Relaxed structures from a DFT study of these cases:
- 2,2,6,6-tetramethyl-3,5-heptanedione (enol) adsorbed on amorphous Si3N4 with 4.3 NH2 and 4.3 NH per nm²
- the reaction Hthd → thd* + H* (by O-H scission, opening one of the surface's Si-N bonds; Hthd = 2,2,6,6-tetramethyl-3,5-heptanedione (enol)) on amorphous Si3N4 with 4.3 NH2 and 4.3 NH per nm²
- the reaction NH2* + Hthd → thd* + NH3 (Hthd = 2,2,6,6-tetramethyl-3,5-heptanedione (enol)) on amorphous Si3N4 with 4.3 NH2 and 4.3 NH per nm²

They can include metastable forms and reference structures, such as a clean host or a free molecule. Learned potentials proposed many of the starting structures, and made any amorphous part.

A slab (C11H76N92O2Si62), relaxed in r2SCAN+rVV10 with the first 78 atoms held:
243
Lattice="14.8504 0 0 -0.2059 15.6823 0 0 0 32.5" pbc="T T F"
H 13.02 4.703 6
H 5.492 12.544 6
H 11.577 2.737 6.169
H 2.224 5.796 6.18
H 4.048 10.578 6.169
H 9.546 13.637 6.18
H 4.895 0.087 6.398
H 6.408 2.757 6.418
H 12.217 7.928 6.398
H 13.73 10.598 6.418
H 0.223 4.558 6.589
H 7.545 12.399 6.589
H 4.157 3.87 6.727
H 11.479 11.711 6.727
H 0.017 7.137 6.786
H 7.34 14.978 6.786
Si 12.192 3.86 6.898
Si 4.664 11.701 6.898
H 9.923 7.277 7.009
H 2.395 15.118 7.009
H 13.265 0.943 7.178
H 5.736 8.784 7.178
N 12.342 7.451 7.282
N 4.814 15.292 7.282
H 1.965 1.413 7.474
N 8.97 2.868 7.483
N 0.587 4.529 7.536
Si 2.178 5.07 7.478
H 9.287 9.254 7.474
N 1.441 10.709 7.483
N 7.909 12.37 7.536
Si 9.501 12.911 7.478
N 3.631 4.099 7.553
H 8.647 6.42 7.608
H 5.314 6.986 7.606
N 10.953 11.94 7.553
H 1.118 14.262 7.608
H 12.636 14.827 7.606
Si 7.124 2.7 7.714
N 10.98 4.927 7.706
Si 14.446 10.541 7.714
N 3.452 12.768 7.706
N 5.484 6.014 7.828
N 12.807 13.855 7.828
Si 10.975 6.671 7.867
Si 13.918 7.426 7.882
Si 3.447 14.512 7.867
Si 6.389 15.267 7.882
N 8.33 5.551 8.019
N 0.802 13.392 8.019
N 13.073 3.293 8.276
N 5.545 11.134 8.276
N 2.119 1.667 8.433
Si 9.514 4.366 8.401
N 9.441 9.508 8.433
Si 1.986 12.207 8.401
N 6.909 1.189 8.522
Si 13.011 1.568 8.501
N 14.232 9.03 8.522
Si 5.483 9.41 8.501
Si 4.238 5.205 8.708
Si 11.56 13.046 8.708
Si 14.318 4.451 8.774
Si 6.811 5.541 8.783
N 2.79 6.118 8.84
Si 6.79 12.292 8.774
Si 14.133 13.382 8.783
N 10.112 13.959 8.84
Si 9.845 1.893 8.914
N 6.641 3.792 8.904
Si 2.317 9.734 8.914
N 13.964 11.633 8.904
N 11.346 1.037 8.985
N 3.818 8.878 8.985
N 14.023 6.166 9.137
N 6.495 14.007 9.137
N 10.729 7.092 9.543
N 3.201 14.934 9.543
Si 3.138 1.026 9.628
N 14.387 1.169 9.561
Si 0.962 2.193 9.616
Si 10.461 8.867 9.629
N 6.859 9.009 9.562
Si 8.284 10.034 9.617
N 9.862 3.391 9.788
Si 2.902 7.545 9.838
N 2.332 11.231 9.786
Si 10.224 15.386 9.838
N 9.027 0.709 9.891
N 1.5 8.551 9.893
N 4.623 1.684 9.999
Si 5.542 3.096 10.039
N 0.45 3.791 9.995
N 11.945 9.525 10
Si 12.866 10.936 10.039
N 7.771 11.632 9.996
Si 7.382 1.084 10.216
Si 14.704 8.926 10.218
N 4.678 4.534 10.344
N 6.42 6.385 10.317
N 12 12.374 10.342
N 13.74 14.227 10.316
N 2.148 1.865 10.809
Si 13.797 6.343 10.823
N 9.471 9.707 10.809
Si 6.271 14.185 10.822
Si 14.513 0.031 10.896
Si 6.985 7.873 10.899
N 6.788 2.482 11.095
Si 11.021 6.26 11.102
N 14.108 10.323 11.099
Si 3.496 14.1 11.095
N 6.359 0.112 11.255
N 12.506 5.324 11.269
N 13.678 7.952 11.254
N 4.981 13.166 11.262
Si 2.656 11.256 11.448
Si 10.184 3.417 11.451
Si 5.72 5.369 11.511
N 3.518 7.366 11.457
Si 13.043 13.208 11.51
N 10.837 15.211 11.46
Si 4.927 1.013 11.615
Si 0.706 4.341 11.617
N 0.392 5.975 11.591
N 8.426 7.308 11.617
Si 12.249 8.856 11.617
Si 8.026 12.182 11.619
N 7.718 13.819 11.59
N 0.898 15.151 11.613
N 2.424 12.937 11.746
N 11.71 2.661 11.836
N 9.953 5.094 11.761
N 4.183 10.496 11.818
N 11.074 7.673 12.143
N 3.55 15.511 12.141
N 2.308 4.329 12.239
N 9.629 12.17 12.24
N 13.688 0.743 12.267
Si 11.937 0.945 12.274
Si 2.691 2.663 12.263
N 6.161 8.587 12.268
Si 4.409 8.786 12.275
Si 10.012 10.503 12.265
Si 12.739 3.983 12.397
N 7.163 4.751 12.378
Si 8.518 5.783 12.427
Si 5.205 11.818 12.385
N 14.487 12.593 12.374
Si 0.992 13.622 12.417
N 9.084 2.653 12.517
Si 7.446 3.068 12.541
Si 3.103 5.923 12.542
H 0.528 6.463 12.47
N 1.559 10.505 12.524
Si -0.083 10.907 12.549
Si 10.424 13.762 12.542
H 7.849 14.305 12.47
N 4.339 2.334 12.587
N 14.402 3.462 12.575
N 11.662 10.177 12.591
N 6.868 11.311 12.579
Si 2.145 0.117 12.835
Si 9.462 7.959 12.842
N 4.754 5.66 12.899
N 12.075 13.499 12.896
Si 14.694 1.881 13.221
H 9.495 2.057 13.227
Si 7.16 9.729 13.227
H 1.969 9.898 13.226
N 1.62 1.701 13.319
N 8.937 9.544 13.317
H 4.799 2.6 13.451
H 12.115 10.451 13.457
H 5.086 5.182 13.724
H 12.399 13.002 13.712
N 2.141 6.468 13.845
N 11.333 0.916 13.909
N 8.995 6.641 13.881
N 3.79 8.763 13.902
N 4.72 12.423 13.921
H 3.805 12.856 13.928
N 9.467 14.307 13.851
N 1.473 14.48 13.871
N 6.746 2.492 14.029
N 12.32 4.579 13.957
N 14.08 10.323 14.038
H 11.408 4.998 14.071
H 14.067 9.315 14.148
H 6.828 1.498 14.212
H 2.153 7.415 14.185
H 9.488 15.253 14.195
H 11.588 0.074 14.415
H 11.732 1.697 14.422
H 1.59 5.821 14.384
H 4.029 7.919 14.411
H 4.196 9.533 14.426
H 8.918 13.659 14.391
H 9.557 6.265 14.63
H 2.02 14.112 14.636
H 12.566 4.001 14.749
H 4.789 11.797 14.714
N 14.04 1.822 14.826
H 7.067 2.994 14.847
N 6.489 9.688 14.819
H 14.543 10.714 14.853
H 14.097 14.142 15.094
H 13.848 0.884 15.155
H 6.392 8.757 15.205
H 4.871 14.718 15.206
H 14.641 2.273 15.507
H 7.001 10.252 15.486
H 13.539 12.548 15.617
C 13.638 13.592 15.919
H 6.065 12.743 16.119
H 12.634 13.985 16.104
C 4.803 15.134 16.214
H 4.145 0.119 16.262
H 5.905 0.05 16.404
H 2.036 11.691 16.463
O 1.036 11.923 16.511
O 3.511 12.012 16.637
H 0.37 0.116 16.873
C 1.008 13.167 16.96
C 3.447 13.207 17.011
C 5.954 13.111 17.139
C 14.473 13.719 17.201
C 2.178 13.844 17.202
C 4.724 14.008 17.263
H 6.845 13.687 17.397
H 2.138 14.866 17.536
C 14.519 15.184 17.628
H 5.889 12.255 17.812
H 13.499 15.555 17.753
H 13.774 11.826 18.026
C 13.83 12.875 18.316
H 12.817 13.237 18.504
H 0.187 15.314 18.58
C 4.676 14.614 18.674
H 3.852 15.318 18.794
H 5.606 15.155 18.863
H 14.4 12.949 19.244
H 4.576 13.836 19.434

A slab (C11H76N92O2Si62), relaxed in r2SCAN+rVV10 with the first 78 atoms held:
243
Lattice="14.8504 0 0 -0.2059 15.6823 0 0 0 32.5" pbc="T T F"
H 13.02 4.703 6
H 5.492 12.544 6
H 11.577 2.737 6.169
H 2.224 5.796 6.18
H 4.048 10.578 6.169
H 9.546 13.637 6.18
H 4.895 0.087 6.398
H 6.408 2.757 6.418
H 12.217 7.928 6.398
H 13.73 10.598 6.418
H 0.223 4.558 6.589
H 7.545 12.399 6.589
H 4.157 3.87 6.727
H 11.479 11.711 6.727
H 0.017 7.137 6.786
H 7.34 14.978 6.786
Si 12.192 3.86 6.898
Si 4.664 11.701 6.898
H 9.923 7.277 7.009
H 2.395 15.118 7.009
H 13.265 0.943 7.178
H 5.736 8.784 7.178
N 12.342 7.451 7.282
N 4.814 15.292 7.282
H 1.965 1.413 7.474
N 8.97 2.868 7.483
N 0.587 4.529 7.536
Si 2.178 5.07 7.478
H 9.287 9.254 7.474
N 1.441 10.709 7.483
N 7.909 12.37 7.536
Si 9.501 12.911 7.478
N 3.631 4.099 7.553
H 8.647 6.42 7.608
H 5.314 6.986 7.606
N 10.953 11.94 7.553
H 1.118 14.262 7.608
H 12.636 14.827 7.606
Si 7.124 2.7 7.714
N 10.98 4.927 7.706
Si 14.446 10.541 7.714
N 3.452 12.768 7.706
N 5.484 6.014 7.828
N 12.807 13.855 7.828
Si 10.975 6.671 7.867
Si 13.918 7.426 7.882
Si 3.447 14.512 7.867
Si 6.389 15.267 7.882
N 8.33 5.551 8.019
N 0.802 13.392 8.019
N 13.073 3.293 8.276
N 5.545 11.134 8.276
N 2.119 1.667 8.433
Si 9.514 4.366 8.401
N 9.441 9.508 8.433
Si 1.986 12.207 8.401
N 6.909 1.189 8.522
Si 13.011 1.568 8.501
N 14.232 9.03 8.522
Si 5.483 9.41 8.501
Si 4.238 5.205 8.708
Si 11.56 13.046 8.708
Si 14.318 4.451 8.774
Si 6.811 5.541 8.783
N 2.79 6.118 8.84
Si 6.79 12.292 8.774
Si 14.133 13.382 8.783
N 10.112 13.959 8.84
Si 9.845 1.893 8.914
N 6.641 3.792 8.904
Si 2.317 9.734 8.914
N 13.964 11.633 8.904
N 11.346 1.037 8.985
N 3.818 8.878 8.985
N 14.023 6.166 9.137
N 6.495 14.007 9.137
N 10.729 7.092 9.543
N 3.201 14.934 9.543
Si 3.14 1.028 9.628
N 14.387 1.168 9.56
Si 0.963 2.193 9.616
Si 10.461 8.867 9.628
N 6.859 9.007 9.562
Si 8.283 10.032 9.616
N 9.863 3.391 9.787
Si 2.9 7.546 9.839
N 2.334 11.232 9.789
Si 10.224 15.387 9.838
N 9.028 0.709 9.891
N 1.498 8.551 9.888
N 4.626 1.682 9.995
Si 5.542 3.096 10.04
N 0.448 3.79 9.996
N 11.945 9.525 9.997
Si 12.864 10.937 10.038
N 7.771 11.631 9.995
Si 7.382 1.087 10.216
Si 14.704 8.926 10.215
N 4.679 4.535 10.347
N 6.429 6.377 10.319
N 11.999 12.375 10.343
N 13.738 14.227 10.316
N 2.15 1.865 10.808
Si 13.802 6.344 10.824
N 9.47 9.705 10.809
Si 6.269 14.186 10.822
Si 14.511 0.032 10.895
Si 6.984 7.868 10.898
N 6.792 2.487 11.094
Si 11.027 6.259 11.1
N 14.109 10.324 11.094
Si 3.494 14.099 11.099
N 6.359 0.113 11.255
N 12.511 5.326 11.269
N 13.68 7.954 11.253
N 4.98 13.165 11.269
Si 10.188 3.415 11.449
Si 5.731 5.358 11.518
N 3.506 7.377 11.46
Si 2.656 11.256 11.452
Si 13.041 13.21 11.51
N 10.839 15.211 11.458
Si 4.928 1.015 11.614
Si 0.708 4.343 11.618
N 0.396 5.978 11.592
N 8.425 7.309 11.623
Si 12.25 8.856 11.613
Si 8.026 12.182 11.617
N 7.716 13.817 11.59
N 0.896 15.146 11.61
N 11.714 2.662 11.833
N 9.96 5.094 11.759
N 4.18 10.502 11.842
N 2.426 12.935 11.762
N 11.078 7.673 12.139
N 3.546 15.512 12.138
N 2.311 4.331 12.235
N 9.63 12.172 12.238
N 13.69 0.745 12.266
Si 11.94 0.947 12.274
Si 2.692 2.666 12.264
N 6.16 8.585 12.266
Si 4.408 8.783 12.277
Si 10.013 10.506 12.261
Si 12.741 3.985 12.397
N 7.175 4.751 12.391
Si 8.528 5.782 12.428
Si 5.211 11.825 12.398
N 14.484 12.593 12.376
Si 0.989 13.623 12.423
N 9.091 2.648 12.513
Si 7.453 3.065 12.544
Si 3.111 5.921 12.543
H 0.54 6.46 12.474
N 1.555 10.495 12.519
Si -0.084 10.909 12.54
Si 10.424 13.765 12.54
H 7.852 14.304 12.469
N 4.335 2.329 12.583
N 14.402 3.467 12.578
N 11.661 10.178 12.583
N 6.873 11.306 12.577
Si 2.14 0.118 12.828
Si 9.469 7.962 12.837
N 4.758 5.643 12.886
N 12.075 13.503 12.899
Si 14.694 1.885 13.22
H 9.504 2.062 13.231
Si 7.165 9.723 13.223
H 1.961 9.891 13.225
N 1.614 1.699 13.31
N 8.942 9.545 13.318
H 4.806 2.638 13.425
H 12.12 10.441 13.449
H 12.404 13.012 13.718
H 5.136 5.397 13.789
N 2.141 6.465 13.841
N 9.46 14.315 13.841
N 11.339 0.917 13.91
N 9.018 6.641 13.88
N 3.819 8.749 13.917
N 1.466 14.485 13.877
N 6.751 2.459 14.008
N 12.313 4.575 13.959
N 14.067 10.339 14.029
N 4.79 12.422 13.961
H 11.39 4.97 14.068
H 3.863 12.807 14.069
H 6.866 1.471 14.198
H 2.215 7.394 14.225
H 14.154 9.347 14.218
H 9.497 15.259 14.192
H 11.595 0.072 14.409
H 11.756 1.688 14.423
H 1.67 5.795 14.428
H 4.093 7.914 14.428
H 4.212 9.536 14.424
H 8.927 13.666 14.395
H 9.611 6.267 14.607
H 2.045 14.105 14.612
H 12.557 3.988 14.745
H 5.037 11.83 14.743
H 4.263 0.671 14.844
N 14.048 1.831 14.83
N 6.52 9.67 14.831
H 14.387 10.845 14.845
H 6.94 2.98 14.854
H 13.95 0.888 15.188
H 6.326 8.733 15.162
H 14.628 2.345 15.484
H 7.139 10.109 15.503
H 4.103 4.201 15.564
O 3.664 3.279 15.674
H 8.323 4.59 15.744
C 4.547 0.351 15.847
H 7.214 6.818 15.793
H 5.638 0.34 15.911
H 2.048 1.426 15.859
O 5.141 5.242 15.879
H 3.99 15.01 15.998
C 4.372 2.683 16.607
C 5.807 4.642 16.762
C 8.277 4.558 16.835
C 2.41 1.177 16.857
C 3.94 1.269 16.925
C 7.113 6.769 16.877
H 2.101 0.156 17.091
C 5.444 3.33 17.186
H 8.274 3.514 17.156
H 9.185 5.029 17.222
H 6.221 7.321 17.179
H 7.987 7.256 17.317
C 7.043 5.32 17.35
H 1.945 1.851 17.582
H 6.014 2.833 17.953
C 4.429 0.822 18.303
H 5.518 0.779 18.357
H 3.848 15.5 18.505
C 7.003 5.269 18.882
H 4.068 1.486 19.091
H 7.021 4.248 19.264
H 6.108 5.762 19.268
H 7.876 5.79 19.283

A slab (H56N92Si62), relaxed in r2SCAN+rVV10 with the first 78 atoms held:
210
Lattice="14.8504 0 0 -0.2059 15.6823 0 0 0 32.5" pbc="T T F"
H 13.02 4.703 6
H 5.492 12.544 6
H 11.577 2.737 6.169
H 2.224 5.796 6.18
H 4.048 10.578 6.169
H 9.546 13.637 6.18
H 4.895 0.087 6.398
H 6.408 2.757 6.418
H 12.217 7.928 6.398
H 13.73 10.598 6.418
H 0.223 4.558 6.589
H 7.545 12.399 6.589
H 4.157 3.87 6.727
H 11.479 11.711 6.727
H 0.017 7.137 6.786
H 7.34 14.978 6.786
Si 12.192 3.86 6.898
Si 4.664 11.701 6.898
H 9.923 7.277 7.009
H 2.395 15.118 7.009
H 13.265 0.943 7.179
H 5.736 8.784 7.179
N 12.342 7.451 7.282
N 4.814 15.292 7.282
H 1.965 1.413 7.474
N 8.97 2.868 7.483
N 0.587 4.529 7.536
Si 2.178 5.07 7.478
H 9.287 9.254 7.474
N 1.441 10.709 7.483
N 7.909 12.37 7.536
Si 9.501 12.911 7.478
N 3.631 4.099 7.553
H 8.647 6.42 7.608
H 5.314 6.986 7.606
N 10.953 11.94 7.553
H 1.118 14.262 7.608
H 12.636 14.827 7.606
Si 7.124 2.7 7.714
N 10.98 4.927 7.706
Si 14.446 10.541 7.714
N 3.452 12.768 7.706
N 5.484 6.014 7.828
N 12.807 13.855 7.828
Si 10.975 6.671 7.867
Si 13.918 7.426 7.882
Si 3.447 14.512 7.867
Si 6.389 15.267 7.882
N 8.33 5.551 8.019
N 0.802 13.392 8.019
N 13.073 3.293 8.275
N 5.545 11.134 8.275
N 2.119 1.667 8.433
Si 9.514 4.366 8.401
N 9.441 9.508 8.433
Si 1.986 12.207 8.401
N 6.909 1.189 8.522
Si 13.011 1.568 8.501
N 14.232 9.03 8.522
Si 5.483 9.409 8.501
Si 4.238 5.205 8.707
Si 11.56 13.046 8.707
Si 14.318 4.451 8.774
Si 6.811 5.541 8.783
N 2.79 6.118 8.839
Si 6.79 12.292 8.774
Si 14.133 13.382 8.783
N 10.112 13.959 8.839
Si 9.845 1.893 8.914
N 6.641 3.792 8.904
Si 2.317 9.735 8.914
N 13.963 11.633 8.904
N 11.346 1.037 8.985
N 3.818 8.878 8.985
N 14.023 6.166 9.137
N 6.495 14.007 9.137
N 10.729 7.092 9.543
N 3.201 14.934 9.543
Si 3.138 1.026 9.628
N 14.388 1.168 9.56
Si 0.962 2.193 9.616
Si 10.461 8.868 9.627
N 6.86 9.01 9.559
Si 8.285 10.035 9.616
N 9.863 3.389 9.786
Si 2.902 7.545 9.837
N 2.333 11.232 9.789
Si 10.225 15.387 9.838
N 9.027 0.708 9.889
N 1.5 8.55 9.891
N 4.623 1.684 9.998
Si 5.542 3.096 10.038
N 0.447 3.79 9.996
N 11.946 9.524 9.999
Si 12.865 10.937 10.039
N 7.772 11.632 9.996
Si 7.383 1.084 10.217
Si 14.705 8.926 10.217
N 4.678 4.535 10.343
N 6.419 6.388 10.315
N 12 12.375 10.344
N 13.743 14.227 10.316
N 2.148 1.867 10.808
Si 13.799 6.344 10.824
N 9.472 9.708 10.808
Si 6.27 14.185 10.823
Si 14.513 0.032 10.897
Si 6.986 7.874 10.896
N 6.786 2.483 11.095
Si 11.018 6.258 11.097
N 14.111 10.325 11.095
Si 3.494 14.101 11.101
N 6.357 0.112 11.253
N 12.508 5.331 11.28
N 13.681 7.954 11.256
N 4.98 13.166 11.27
Si 10.182 3.417 11.451
Si 5.721 5.37 11.51
N 3.518 7.37 11.458
Si 2.656 11.258 11.451
Si 13.043 13.211 11.511
N 10.842 15.211 11.458
Si 4.927 1.015 11.614
Si 0.702 4.339 11.62
N 0.392 5.973 11.593
N 8.425 7.313 11.618
Si 12.249 8.854 11.615
Si 8.028 12.183 11.62
N 7.716 13.817 11.592
N 0.898 15.151 11.617
N 9.944 5.096 11.737
N 11.711 2.663 11.829
N 4.182 10.504 11.835
N 2.425 12.936 11.76
N 11.08 7.666 12.149
N 3.547 15.514 12.141
N 2.307 4.331 12.241
N 9.631 12.171 12.241
N 13.688 0.745 12.265
Si 11.938 0.95 12.276
Si 2.691 2.664 12.261
N 6.163 8.589 12.264
Si 4.413 8.789 12.274
Si 10.012 10.504 12.263
Si 12.729 3.98 12.399
N 7.162 4.755 12.373
Si 8.52 5.782 12.42
Si 5.211 11.825 12.399
N 14.487 12.595 12.377
Si 0.991 13.626 12.426
N 9.081 2.646 12.508
Si 7.446 3.071 12.539
Si 3.103 5.924 12.537
H 0.548 6.463 12.468
N 1.556 10.492 12.516
Si -0.082 10.912 12.54
Si 10.427 13.766 12.542
H 7.854 14.304 12.471
N 4.339 2.337 12.584
N 14.397 3.462 12.58
N 11.661 10.175 12.585
N 6.873 11.306 12.58
Si 2.144 0.119 12.841
Si 9.465 7.953 12.845
N 4.754 5.663 12.9
N 12.078 13.503 12.899
Si 14.695 1.879 13.225
H 9.501 2.098 13.25
Si 7.168 9.723 13.223
H 1.966 9.902 13.231
N 1.621 1.704 13.317
N 8.943 9.541 13.318
H 4.802 2.608 13.445
H 12.123 10.446 13.446
H 5.083 5.166 13.715
H 12.409 13.02 13.722
N 2.122 6.49 13.821
N 9.462 14.325 13.836
N 11.334 0.939 13.907
N 9.008 6.627 13.877
N 3.822 8.757 13.913
N 1.47 14.483 13.88
N 6.743 2.51 14.03
N 12.192 4.513 13.95
H 11.876 5.469 14.03
N 14.066 10.35 14.031
N 4.787 12.418 13.959
H 3.871 12.827 14.071
H 6.815 1.518 14.222
H 2.223 7.422 14.194
H 14.163 9.362 14.235
H 9.512 15.27 14.182
H 11.605 0.124 14.445
H 11.675 1.756 14.405
H 1.681 5.829 14.44
H 4.107 7.922 14.414
H 4.222 9.542 14.419
H 8.944 13.68 14.409
H 9.605 6.209 14.577
H 2.033 14.106 14.628
N 14.059 1.812 14.834
H 7.072 3.015 14.843
H 12.727 4.225 14.756
N 6.523 9.663 14.832
H 14.372 10.873 14.842
H 5.036 11.841 14.751
H 13.861 0.871 15.15
H 6.402 8.717 15.174
H 14.686 2.234 15.509
H 7.119 10.147 15.492

A slab (C11H76N92O2Si62), relaxed in r2SCAN+rVV10 with the first 78 atoms held:
243
Lattice="14.8504 0 0 -0.2059 15.6823 0 0 0 32.5" pbc="T T F"
H 13.02 4.703 6
H 5.492 12.544 6
H 11.577 2.737 6.169
H 2.224 5.796 6.18
H 4.048 10.578 6.169
H 9.546 13.637 6.18
H 4.895 0.087 6.398
H 6.408 2.757 6.418
H 12.217 7.928 6.398
H 13.73 10.598 6.418
H 0.223 4.558 6.589
H 7.545 12.399 6.589
H 4.157 3.87 6.727
H 11.479 11.711 6.727
H 0.017 7.137 6.786
H 7.34 14.978 6.786
Si 12.192 3.86 6.898
Si 4.664 11.701 6.898
H 9.923 7.277 7.009
H 2.395 15.118 7.009
H 13.265 0.943 7.178
H 5.736 8.784 7.178
N 12.342 7.451 7.282
N 4.814 15.292 7.282
H 1.965 1.413 7.474
N 8.97 2.868 7.483
N 0.587 4.529 7.536
Si 2.178 5.07 7.478
H 9.287 9.254 7.474
N 1.441 10.709 7.483
N 7.909 12.37 7.536
Si 9.501 12.911 7.478
N 3.631 4.099 7.553
H 8.647 6.42 7.608
H 5.314 6.986 7.606
N 10.953 11.94 7.553
H 1.118 14.262 7.608
H 12.636 14.827 7.606
Si 7.124 2.7 7.714
N 10.98 4.927 7.706
Si 14.446 10.541 7.714
N 3.452 12.768 7.706
N 5.484 6.014 7.828
N 12.807 13.855 7.828
Si 10.975 6.671 7.867
Si 13.918 7.426 7.882
Si 3.447 14.512 7.867
Si 6.389 15.267 7.882
N 8.33 5.551 8.019
N 0.802 13.392 8.019
N 13.073 3.293 8.275
N 5.545 11.134 8.275
N 2.119 1.667 8.433
Si 9.514 4.366 8.401
N 9.441 9.508 8.433
Si 1.986 12.207 8.401
N 6.909 1.189 8.522
Si 13.011 1.568 8.501
N 14.232 9.03 8.522
Si 5.483 9.41 8.501
Si 4.238 5.205 8.708
Si 11.56 13.046 8.708
Si 14.318 4.451 8.774
Si 6.811 5.541 8.783
N 2.79 6.118 8.839
Si 6.79 12.292 8.774
Si 14.133 13.382 8.783
N 10.112 13.959 8.839
Si 9.845 1.893 8.914
N 6.641 3.792 8.904
Si 2.317 9.734 8.914
N 13.964 11.633 8.904
N 11.346 1.037 8.985
N 3.818 8.878 8.985
N 14.023 6.166 9.137
N 6.495 14.007 9.137
N 10.729 7.092 9.543
N 3.201 14.934 9.543
Si 3.133 1.026 9.631
N 14.386 1.177 9.564
Si 0.963 2.2 9.616
Si 10.44 8.849 9.63
N 6.853 8.966 9.604
Si 8.249 9.995 9.608
N 9.879 3.389 9.776
Si 2.898 7.549 9.837
N 2.319 11.233 9.791
Si 10.224 15.388 9.836
N 9.025 0.697 9.868
N 1.49 8.56 9.898
N 4.61 1.697 9.99
Si 5.541 3.1 10.032
N 0.451 3.799 9.994
N 11.901 9.548 9.998
Si 12.84 10.938 10.005
N 7.772 11.613 9.981
Si 7.381 1.069 10.208
Si 14.686 8.918 10.22
N 4.701 4.566 10.332
N 12.003 12.382 10.337
N 13.747 14.236 10.303
N 6.568 6.369 10.367
N 2.145 1.873 10.809
Si 13.787 6.34 10.821
N 9.389 9.592 10.826
Si 6.268 14.186 10.816
Si 14.513 0.039 10.895
N 6.757 2.443 11.081
Si 10.991 6.289 11.13
Si 7.07 7.839 11.055
N 13.997 10.294 11.143
Si 3.499 14.119 11.1
N 6.349 0.102 11.247
N 13.652 7.944 11.223
N 12.49 5.355 11.309
N 4.976 13.179 11.26
Si 10.184 3.408 11.436
N 3.521 7.388 11.447
Si 5.759 5.349 11.515
Si 2.648 11.272 11.455
Si 13.081 13.193 11.485
N 10.837 15.209 11.461
Si 4.941 1.038 11.607
Si 0.711 4.353 11.616
N 0.383 5.984 11.594
Si 12.281 8.917 11.628
Si 8.017 12.195 11.585
N 7.737 13.838 11.562
N 0.9 15.16 11.61
N 9.934 5.095 11.729
N 4.172 10.523 11.832
N 2.436 12.95 11.757
N 11.714 2.667 11.851
N 3.549 15.534 12.136
N 2.318 4.345 12.228
N 8.351 7.19 12.199
N 11.052 7.725 12.151
Si 9.953 10.488 12.234
N 9.637 12.161 12.154
N 13.683 0.736 12.273
Si 11.929 0.949 12.284
Si 2.695 2.677 12.26
N 6.161 8.648 12.293
Si 4.413 8.81 12.263
N 14.521 12.582 12.318
N 9.073 2.542 12.407
Si 12.726 3.988 12.399
N 7.104 4.644 12.353
Si 5.188 11.856 12.398
Si 1.003 13.633 12.415
Si 7.437 2.984 12.535
Si 3.129 5.938 12.539
H 0.538 6.483 12.464
N 1.548 10.52 12.531
Si 10.436 13.735 12.501
H 7.828 14.301 12.458
N 4.343 2.354 12.583
N 14.399 3.471 12.567
Si 8.529 5.527 12.632
Si -0.096 10.892 12.56
N 6.853 11.371 12.565
N 11.595 10.158 12.678
Si 2.145 0.131 12.835
H 12.043 11.06 12.826
N 4.778 5.692 12.878
N 12.071 13.333 12.852
Si 9.548 8.054 13.052
H 1.92 9.778 13.114
Si 14.694 1.891 13.218
H 9.514 2.167 13.241
Si 7.128 9.806 13.245
N 1.618 1.714 13.316
N 8.885 9.64 13.326
H 4.798 2.618 13.45
H 5.16 5.362 13.752
N 2.154 6.477 13.835
H 12.488 13.392 13.767
N 11.324 0.923 13.911
N 3.802 8.763 13.895
N 4.747 12.461 13.949
N 9.552 14.256 13.867
N 1.463 14.492 13.871
N 6.79 2.362 14.023
N 12.175 4.533 13.956
N 14.172 10.171 13.998
H 3.83 12.877 14.033
H 12.224 5.537 14.084
H 9.416 15.229 14.095
H 6.845 1.36 14.164
N 8.989 5.01 14.205
H 2.214 7.41 14.21
H 13.2 10.097 14.251
H 8.932 13.621 14.341
H 11.477 0.071 14.437
H 11.731 1.685 14.444
H 9.986 4.897 14.361
H 1.662 5.811 14.407
H 4.133 7.943 14.396
H 4.17 9.566 14.397
O 9.944 7.587 14.606
H 2.016 14.117 14.628
H 12.618 4.071 14.742
H 4.948 11.854 14.732
N 14.04 1.845 14.824
H 7.227 2.82 14.815
H 12.352 7.786 14.818
N 6.432 9.857 14.828
H -0.077 10.189 14.806
H 8.52 5.375 15.014
O 7.036 6.979 15.1
H 11.084 10.015 15.113
H 13.878 0.904 15.163
H 6.33 8.93 15.22
H 14.649 2.306 15.491
H 6.985 10.414 15.47
C 12.332 7.662 15.901
C 9.835 7.784 15.901
H 4.725 6.567 16.128
H 12.333 6.594 16.133
H 5.529 5.002 16.196
C 11.138 9.852 16.19
C 7.437 7.005 16.265
H 13.246 8.098 16.312
C 11.11 8.35 16.525
H 12.064 10.293 16.569
C 8.742 7.481 16.666
H 10.296 10.369 16.656
C 5.258 5.88 16.786
C 6.496 6.534 17.396
H 4.578 5.565 17.58
H 5.56 8.495 17.582
H 7.566 4.665 17.725
H 8.888 7.592 17.729
C 11.172 8.18 18.043
C 6.074 7.765 18.213
C 7.205 5.52 18.302
H 11.092 7.131 18.334
H 12.131 8.558 18.402
H 10.39 8.746 18.552
H 6.929 8.259 18.677
H 8.056 5.955 18.827
H 5.386 7.464 19.006
H 6.504 5.148 19.053
